Relaxed structures: amorphous Hf49Zr31Al11Si9 oxide

A learned potential made each cell by melting and quenching, and DFT then relaxed it at 0 K.

A cell of the glass, with its volume free (Al4Hf17O68Si3Zr11), relaxed in r2SCAN+rVV10:
103
Lattice="10.885 0 0 0 10.885 0 0 0 10.885" pbc="T T T"
O 6.618 4.897 0.338
Zr 2.564 3.673 0.452
O 3.022 5.782 0.55
O 5.843 9.947 0.555
O 9.471 10.16 0.646
O 0.421 7.631 0.744
Hf 10.619 0.978 0.911
O 2.827 9.952 1.16
Zr 5.672 1.039 1.354
O 3.811 1.749 1.526
Zr 9.525 8.146 1.451
O 5.453 6.649 1.552
O 6.771 2.768 1.737
O 9.378 1.88 2.054
Zr 5.482 8.537 2.19
Hf 6.33 4.798 2.326
Al 2.949 0.359 2.394
O 1.211 1.052 2.427
O 2.059 3.897 2.488
O 9.266 6.442 2.47
O 7.378 8.756 2.466
O 4.68 10.536 2.845
O 4.59 4.213 2.965
O 6.976 0.593 3.146
O 8.188 4.188 3.271
O 3.104 6.311 3.317
O 9.876 9.032 3.34
Si 3.142 4.738 3.448
Hf 8.357 2.179 3.707
Si 8.586 5.715 3.705
O 6.979 6.171 3.796
Hf 1.432 2.485 3.984
O 3.111 1.086 4.129
O 5.028 8.115 4.195
O 2.07 9.35 4.193
Zr 7.998 9.806 4.159
O 10.432 2.679 4.388
Hf 5.294 0.729 4.533
O 9.189 0.454 4.642
O 6.147 2.525 4.702
Hf 3.054 7.599 4.814
Hf 0.213 8.604 4.819
O 2.647 4.113 4.904
O 9.432 5.788 5.039
O 1.153 6.9 5.002
O 7.953 8.192 5.342
Zr 6.327 7.15 5.639
O 6.652 10.543 5.594
Hf 2.407 10.767 5.765
O 1.382 1.717 5.887
O 0.352 10.286 5.946
O 8.465 2.513 5.976
O 4.325 0.012 6.18
Zr 10.187 1.43 6.209
O 3.971 6.429 6.265
O 6.787 5.27 6.434
Zr 6.659 3.133 6.585
O 2.625 8.717 6.623
Hf 10.205 6.068 6.788
O 10.562 8.05 6.773
O 5.568 8.493 6.987
O 4.644 3.62 7.145
Hf 2.924 4.712 7.069
O 0.875 4.947 7.259
Al 5.76 10.384 7.256
O 5.968 1.377 7.591
O 1.978 0.015 7.823
O 9.038 4.705 7.796
O 9.791 0.065 7.865
Hf 0.459 9.492 7.943
O 10.731 2.472 8.048
Hf 3.898 7.809 7.985
O 8.32 6.99 8.06
Al 7.299 5.456 8.162
O 2.651 3.177 8.457
O 3.067 6.048 8.697
O 4.451 9.908 8.701
O 6.831 3.699 8.752
O 5.828 6.269 8.791
O 6.991 9.914 8.801
Hf 1.464 1.641 8.895
Hf 4.724 2.454 8.904
Hf 10.466 4.17 9.133
O 1.957 8.415 9.148
O 10.556 6.422 9.162
O 9.885 8.86 9.235
Si 9.208 7.385 9.349
Zr 8.739 10.597 9.554
O 3.355 1.178 9.799
Al 5.697 9.302 9.833
O 0.827 10.797 10.019
Zr 2.801 10.094 10.128
O 4.506 7.982 10.165
O 9.034 1.535 10.275
O 6.081 1.612 10.335
O 1.145 4.736 10.3
Hf 1.569 6.683 10.336
O 4.349 3.867 10.378
Hf 4.937 5.9 10.524
O 9.197 4.22 10.571
Zr 7.585 3.122 10.652
O 8.394 7.467 10.728
O 0.946 2.37 10.776

A cell of the glass, with its volume free (Al4Hf17O66Si3Zr10), relaxed in r2SCAN+rVV10:
100
Lattice="10.5286 0 0 0 10.5286 0 0 0 10.5286" pbc="T T T"
O 8.259 2.876 0.052
O 5.471 9.374 0.074
Hf 4.9 7.375 0.292
O 0.444 8.331 0.396
O 3.088 8.608 0.51
O 1.692 6.018 0.763
Al 1.414 1.682 0.931
O 9.544 5.994 0.94
O 6.551 6.274 0.883
O 7.964 8.643 0.908
O 10.262 0.683 1.015
O 5.934 3.387 1.036
O 6.963 0.972 1.138
O 2.846 2.917 1.162
Al 8.107 6.91 1.357
O 4.146 5.39 1.473
Hf 4.6 2.12 1.757
Hf 6.447 9.726 1.828
O 9.909 3.447 1.918
Al 5.924 4.966 1.904
Hf 7.948 2.515 2.069
O 1.986 0.599 2.205
Hf 0.462 6.995 2.158
O 4.647 0.202 2.327
O 5.091 8.164 2.35
Zr 3.134 9.383 2.539
O 9.85 8.816 2.614
O 7.415 4.324 2.727
O 2.488 7.257 2.923
Hf 0.078 0.095 3.053
O 1.265 4.937 3.106
O 8.387 6.701 3.094
O 8.828 1.163 3.305
Si 0.114 3.801 3.327
O 4.097 3.394 3.398
Hf 3.383 5.358 3.437
O 6.357 1.892 3.464
O 5.584 5.828 3.527
O 0.863 2.42 3.832
O 7.068 9.251 3.801
O 1.535 9.401 3.777
O 0.288 7.124 4.228
O 9.491 4.171 4.448
Hf 5.495 7.751 4.418
Hf 8.913 8.113 4.451
Hf 7.517 5.169 4.561
O 3.873 9.124 4.561
Hf 5.151 2.471 4.915
O 9.759 10.039 4.947
Zr 7.693 0.517 5.005
O 3.774 6.611 5.037
Hf 2.006 7.866 5.015
O 3.351 1.382 5.222
Al 1.982 2.418 5.201
O 7.219 7.049 5.279
O 6.186 3.998 5.423
O 2.601 4.067 5.604
O 5.718 0.68 5.71
O 8.301 2.006 6.066
O 9.671 7.655 6.284
O 1.752 9.372 6.304
Hf 3.974 10.291 6.424
O 0.805 2.084 6.466
Hf 9.662 3.318 6.488
O 5.278 8.443 6.524
O 7.969 9.668 6.556
O 8.261 4.933 6.685
O 0.4 5.018 6.689
Si 1.99 4.803 6.979
Zr 10.3 9.501 6.986
O 2.523 6.325 7.154
O 5.774 5.464 7.581
Hf 4.456 6.93 7.626
O 2.915 0.812 7.822
Si 7.138 4.701 7.931
Zr 9.686 6.505 7.955
O 5.324 0.025 8.17
O 0.593 8.043 8.228
Zr 6.877 9.17 8.195
O 6.766 3.177 8.278
O 2.375 3.857 8.292
O 9.914 3.131 8.433
Zr 1.218 1.855 8.533
O 3.329 8.585 8.472
O 10.421 0.197 8.609
O 8.728 8.281 8.78
O 5.85 7.549 9.012
O 8.214 5.326 9.068
O 0.491 5.684 9.232
O 7.801 0.129 9.327
O 3.633 6.217 9.559
Hf 1.812 7.479 9.647
Zr 3.768 10.329 9.576
Zr 6.673 1.773 9.686
O 2.04 0.766 10.102
O 4.714 1.524 10.289
Hf 9.704 4.23 10.289
Zr 9.507 9.693 10.312
O 0.911 3.088 10.365
Zr 2.617 4.536 10.444

A cell of the glass, with its volume free (Al4Hf17O68Si3Zr11), relaxed in r2SCAN+rVV10:
103
Lattice="10.8247 0 0 0 10.8247 0 0 0 10.8247" pbc="T T T"
O 5.341 7.805 0.022
Zr 6.303 1.332 0.144
O 8.297 0.906 0.173
Al 6.934 4.741 0.169
O 8.219 8.732 0.166
O 0.639 9.045 0.211
Si 3.062 0.385 0.284
O 2.673 3.613 0.354
Al 8.714 7.015 0.404
O 4.275 1.45 0.666
O 6.19 3.292 0.834
O 1.683 0.991 0.918
O 1.865 6.349 0.933
O 6.225 10.222 1.047
O 10.251 6.833 1.15
Hf 3.476 7.675 1.098
O 7.385 6.104 1.18
O 3.152 9.823 1.171
O 4.518 5.808 1.407
Zr 4.286 3.774 1.54
O 9.791 2.514 1.73
Zr 1.078 2.94 1.724
O 10.084 10.569 1.873
Hf 1.314 10.076 2.405
Al 6.184 9.339 2.577
O 2.288 8.026 2.702
O 4.855 8.151 2.651
Zr 0.693 6.641 2.757
O 2.797 3.327 2.897
O 0.358 4.573 2.933
Zr 6.108 6.303 3.009
O 5.515 4.29 3.126
O 7.437 8.173 3.147
O 0.862 1.113 3.237
Hf 9.693 1.224 3.254
O 0.065 8.799 3.48
O 9.682 6.543 3.782
O 5.932 10.649 3.758
O 7.509 1.947 3.933
O 2.751 10.029 4.061
O 7.501 5.157 4.172
O 8.561 10.529 4.341
Zr 9.521 4.647 4.424
Hf 9.136 8.366 4.414
Hf 3.383 7.979 4.508
Si 7.147 0.496 4.628
O 4.698 2.129 4.614
O 10.195 2.649 4.601
O 1.901 6.457 4.632
O 5.194 6.891 4.788
Hf 2.992 3.371 4.871
Hf 6.417 3.527 4.85
Hf 4.071 0.252 5.076
O 4.578 4.449 5.376
O 4.784 9.226 5.524
O 2.422 1.673 5.716
O 8.335 3.578 6.033
O 10.711 4.834 6.031
O 7.807 8.348 6.007
O 6.519 0.667 6.131
O 10.302 7.644 6.124
Hf 5.908 7.944 6.537
O 2.717 7.95 6.498
Hf 10.307 2.8 6.643
O 2.443 4.529 6.632
Zr 1.165 6.475 6.653
O 9.916 0.84 6.795
O 6.053 3.312 6.989
O 3.886 0.191 7.137
O 5.281 6.19 7.338
Hf 4.326 4.419 7.359
O 8.264 5.906 7.43
Al 2.446 1.29 7.51
O 1.294 10.621 7.647
Hf 9.021 7.715 7.744
Hf 5.561 1.406 7.809
O 1.144 2.482 7.936
Si 10.535 0.056 8.048
Zr 7.687 4.209 8.113
O 3.781 2.516 8.164
O 0.96 7.964 8.298
O 4.709 8.547 8.254
Hf 2.682 9.118 8.271
O 9.351 3.075 8.363
O 7.105 8.127 8.438
O 9.607 9.616 8.514
O 0.876 5.514 8.758
O 3.49 5.178 9.08
O 6.722 2.36 9.197
Hf 4.754 6.701 9.242
O 5.849 0.087 9.32
Zr 1.844 3.889 9.276
O 10.468 0.827 9.527
O 6.158 5.204 9.498
O 2.975 10.823 9.548
O 9.516 6.999 9.616
O 2.916 7.748 9.892
Hf 6.458 9.158 10.026
Hf 0.712 7.087 10.201
O 8.426 4.289 10.267
Zr 9.426 2.556 10.375
O 0.353 3.456 10.648
Zr 9.771 10.088 10.803

A cell of the glass, with its volume free (Al4Hf17O68Si3Zr11), relaxed in r2SCAN+rVV10:
103
Lattice="10.8529 0 0 0 10.8529 0 0 0 10.8529" pbc="T T T"
O 4.95 5.888 0.155
Al 9.541 6.101 0.208
Zr 2.198 1.615 0.397
O 1.931 7.678 0.497
O 6.415 3.363 0.638
O 8.971 4.49 0.557
O 4.549 8.451 0.591
Al 9.264 0.041 0.665
Zr 5.798 10.112 0.669
Hf 2.803 9.492 0.947
Hf 10.28 2.92 0.96
O 7.456 0.407 1.058
O 3.604 3.069 1.119
O 10.779 0.875 1.277
O 10.178 6.941 1.642
O 7.633 6.44 1.71
Zr 5.525 6.874 1.831
O 9.619 9.672 1.945
O 1.187 2.818 1.966
O 2.415 0.461 2.108
O 6.665 8.712 2.115
Zr 7.511 4.434 2.199
O 2.345 5.588 2.154
Hf 1.168 7.107 2.397
O 4.674 10.259 2.471
O 9.088 3.08 2.619
O 1.626 9.052 2.609
Zr 8.614 8.225 2.772
Hf 2.653 3.786 2.856
O 5.635 5.113 2.867
Hf 0.441 10.846 3.088
O 4.506 7.597 3.44
Hf 3.507 0.431 3.924
O 9.84 1.153 4.041
Hf 5.815 9.297 3.997
O 3.676 2.421 4.182
O 0.873 3.849 4.235
O 8.235 4.719 4.19
O 7.802 9.638 4.248
O 9.395 7.292 4.368
O 10.391 9.591 4.445
O 5.658 0.58 4.46
O 1.036 6.895 4.461
O 1.689 0.411 4.597
Zr 9.786 3.247 4.592
O 3.282 4.81 4.59
O 6.688 7.149 4.661
Hf 4.735 6.277 5.045
O 4.037 9.609 5.119
Hf 8.247 6.186 5.507
Hf 9.024 10.829 5.506
O 7.031 2.768 5.639
Al 3.913 3.334 5.706
Zr 1.523 5.261 5.683
Hf 0.026 8.206 5.687
Si 6.248 1.36 5.756
O 10.195 4.911 5.959
O 3.078 6.847 6.034
O 5.216 4.544 6.083
O 9.624 1.947 6.317
O 7.284 0.353 6.453
O 4.904 1.86 6.698
O 2.494 3.577 6.774
O 5.314 7.555 6.756
O 1.509 8.887 6.812
Hf 3.487 8.738 6.878
O 9.674 7.17 6.965
O 10.011 9.818 7.05
O 7.647 8.703 7.211
O 7.95 5.135 7.324
Zr 6.488 3.766 7.494
O 1.123 5.703 7.738
Si 6.167 8.552 7.747
O 5.151 9.832 7.71
Si 9.684 2.157 7.932
O 2.851 10.647 7.969
Hf 9.89 5.504 8.115
O 10.455 3.564 8.234
O 8.125 2.432 8.421
Hf 0.942 10.223 8.441
O 10.75 1.066 8.469
Hf 4.511 0.76 8.698
Zr 1.717 3.703 8.702
O 5.412 5.085 8.725
Zr 9.074 8.587 8.666
O 3.467 7.566 8.791
O 5.644 2.603 9.112
O 0.351 8.319 9.051
O 6.212 7.929 9.247
O 3.189 2.337 9.378
Al 4.95 6.691 9.387
O 8.844 6.746 9.551
Hf 1.715 6.837 9.551
O 6.238 0.186 9.678
O 2.829 4.998 9.738
O 0.119 5.599 10.038
O 9.061 9.907 10.06
Zr 7.238 1.867 10.325
O 0.88 2.842 10.342
Hf 4.616 3.936 10.395
O 1.618 10.453 10.41
O 9.171 1.743 10.648
O 4.033 0.221 10.798

A cell of the glass, with its volume free (Al4Hf17O68Si3Zr11), relaxed in r2SCAN+rVV10:
103
Lattice="10.8928 0 0 0 10.8928 0 0 0 10.8928" pbc="T T T"
O 1.091 0.806 0.121
O 9.902 9.071 0.128
O 2.518 8.965 0.17
O 7.227 9.537 0.166
Zr 7.95 7.648 0.419
Al 5.632 10.52 0.357
O 0.813 3.647 0.629
Si 4.792 6.458 0.569
O 5.235 4.825 0.721
O 3.972 0.101 0.989
O 9.313 0.591 1.027
O 7.937 5.422 0.989
O 0.789 6.674 1.006
O 6.055 7.3 1.03
Al 2.236 10.629 0.983
Zr 0.075 1.943 1.604
O 3.615 6.604 1.621
O 6.158 0.431 1.908
O 9.234 3.079 1.94
O 0.945 9.698 1.9
Hf 7.689 1.703 1.998
Hf 2.142 7.904 1.989
O 9.036 7.641 2.126
Hf 9.791 9.613 2.14
Zr 0.974 4.981 2.356
O 2.768 4.008 2.548
O 2.138 0.939 2.666
O 6.74 3.466 2.684
Hf 4.745 4.068 2.654
Zr 8.386 4.783 2.749
Zr 4.315 0.269 3.072
O 3.086 9.373 3.099
O 0.501 3.021 3.196
O 10.5 0.402 3.302
O 4.334 2.288 3.495
O 10.177 5.422 3.549
O 1.883 6.534 3.524
O 8.333 9.443 3.573
O 10.886 8.603 3.827
O 8.141 1.226 3.861
O 7.508 6.23 3.95
Hf 1.319 10.27 4.082
Zr 2.299 2.528 4.168
O 4.648 5.273 4.2
Hf 9.212 7.586 4.339
Al 9.847 1.434 4.639
O 5.596 10.773 4.559
O 1.637 4.326 4.939
O 3.104 0.014 5.085
Hf 5.95 6.672 5.108
O 0.863 1.32 5.17
Zr 2.872 6.006 5.222
O 6.335 8.542 5.181
Zr 7.539 10.383 5.155
O 3.949 7.673 5.253
O 9.586 3.02 5.407
Hf 10.669 4.632 5.922
O 9.611 6.329 5.932
O 8.845 8.833 5.966
Zr 4.573 9.574 6.029
O 9.194 0.539 6.108
O 0.977 9.812 6.088
O 3.15 2.371 6.158
O 6.903 6.21 6.75
O 1.473 5.96 6.79
Hf 1.923 0.793 6.948
O 4.304 5.285 6.938
O 6.288 10.332 7.03
Hf 10.242 9.587 7.226
O 0.495 3.292 7.398
Hf 9.501 2.258 7.488
O 9.208 4.396 7.573
O 4.609 8.129 7.677
O 3.244 10.309 7.673
Zr 3.757 3.36 7.767
O 0.072 0.66 7.891
Zr 8.68 6.272 7.982
O 10.202 7.71 8.047
O 7.679 2.087 8.203
Hf 5.519 6.411 8.287
Si 1.67 5.834 8.393
O 2.399 2.061 8.676
O 8.818 10.28 8.703
O 7.128 7.757 8.831
O 5.3 2.915 8.86
O 2.64 4.627 8.912
Hf 6.849 9.727 8.86
O 1.99 7.286 8.976
Hf 3.308 8.877 9.135
O 0.653 9.511 9.136
O 0.349 5.376 9.213
O 6.869 5.252 9.272
Si 6.618 2.136 9.389
Hf 0.91 3.292 9.472
O 10.114 2.196 9.611
Hf 10.33 0.052 9.936
O 6.25 0.654 9.87
O 4.37 6.748 9.935
O 4.999 9.484 9.914
O 9.192 6.683 10.033
Hf 0.099 7.613 10.004
O 7.119 2.809 10.822
Al 6.861 4.539 10.836

A cell of the glass, with its volume free (Al4Hf17O66Si3Zr10), relaxed in r2SCAN+rVV10:
100
Lattice="10.6206 0 0 0 10.6206 0 0 0 10.6206" pbc="T T T"
O 0.902 4.048 0.225
O 9.056 7.685 0.445
O 8.782 0.242 0.533
Hf 7.691 4.259 0.498
O 5.733 3.835 0.671
O 1.426 6.957 0.713
O 3.874 8.063 0.989
O 0.902 1.612 1.147
O 3.365 2.619 1.274
O 6.423 0.879 1.489
O 8.705 2.934 1.481
Si 2.857 6.912 1.538
Al 7.552 7.32 1.462
O 3.642 5.524 1.563
O 10.084 5.456 1.599
Hf 5.135 9.733 1.787
O 7.339 5.605 1.924
Hf 0.036 3.456 2.14
O 0.067 9.208 2.078
O 6.394 8.348 2.187
Zr 8.316 1.03 2.325
Hf 4.461 3.874 2.28
O 3.202 10.349 2.391
Hf 1.271 0.215 2.545
Zr 0.039 7.2 2.571
O 8.654 7.293 2.999
O 2.145 7.052 3.055
O 10.054 1.685 3.313
O 1.367 4.068 3.46
O 6.21 4.071 3.481
O 8.202 10.08 3.643
O 5.443 10.24 3.713
O 9.29 4.175 3.832
O 1.945 1.425 3.927
O 4.283 2.303 3.928
Hf 7.699 5.363 3.913
O 3.81 4.66 4.247
O 7.487 1.786 4.386
O 4.331 7.821 4.446
Zr 3.651 0.242 4.504
Al 6.783 0.14 4.676
Hf 8.622 8.424 4.741
O 1.961 9.666 4.709
Zr 2.482 3.132 4.814
Hf 3.09 6.42 4.839
O 10.301 7.125 4.76
O 7.164 7.042 5.042
Zr 9.33 2.649 5.249
Hf 5.835 2.942 5.169
O 5.536 0.971 5.722
O 7.395 4.205 5.775
O 7.198 9.536 5.891
O 9.953 0.622 5.965
O 0.705 2.781 5.971
Zr 5.602 7.982 6.043
Al 2.388 8.961 6.23
O 2.888 1.276 6.348
O 4.597 6.22 6.35
O 1.895 7.276 6.293
O 4.119 9.559 6.368
O 2.316 4.519 6.532
O 9.999 4.588 6.653
O 9.422 8.656 6.657
O 4.796 3.007 6.924
Zr 10.41 6.837 6.911
O 8.523 2.314 7.141
Zr 0.927 1.087 7.237
Si 0.849 4.081 7.283
O 8.378 6.249 7.406
Hf 8.598 10.538 7.352
Hf 4.648 0.916 7.575
O 1.603 9.655 7.635
Hf 7.955 4.181 7.812
Zr 4.026 4.985 7.866
O 6.687 0.449 7.969
O 6.157 7.861 8.064
O 0.858 5.432 8.339
O 0.966 2.863 8.38
O 6.039 4.625 8.511
O 10.165 0.275 8.64
O 10.222 7.571 8.933
O 3.836 9.421 8.946
O 2.456 0.949 9.005
Hf 7.999 7.379 9.009
O 3.696 6.467 9.097
O 8.209 9.418 9.124
Si 2.339 9.937 9.099
O 3.654 3.641 9.367
O 5.096 1.506 9.504
O 7.358 2.803 9.598
Al 5.444 3.235 9.643
O 8.805 5.158 9.642
Hf 4.928 7.848 9.731
Hf 6.925 0.55 10.025
Hf 0.121 5.855 10.22
Hf 2.182 2.587 10.334
O 1.421 9.549 10.339
Zr 10.018 9.454 10.328
O 6.662 6.922 10.457
O 5.826 9.606 10.479
